Relaxed crystal structures

SiBCP (R3m), relaxed in r2SCAN:
{"group": "R3m", "cell": {"a": 3.138, "c": 15.513}, "sites": [["B", "3a", 0, 0, 0], ["Si", "3a", 0, 0, 0.1304], ["C", "3a", 0, 0, 0.5059], ["P", "3a", 0, 0, 0.6251]]}

B2AsP (R3m), relaxed in r2SCAN:
{"group": "R3m", "cell": {"a": 3.296, "c": 16.145}, "sites": [["B", "3a", 0, 0, 0], ["As", "3a", 0, 0, 0.1289], ["B", "3a", 0, 0, 0.5067], ["P", "3a", 0, 0, 0.6277]]}
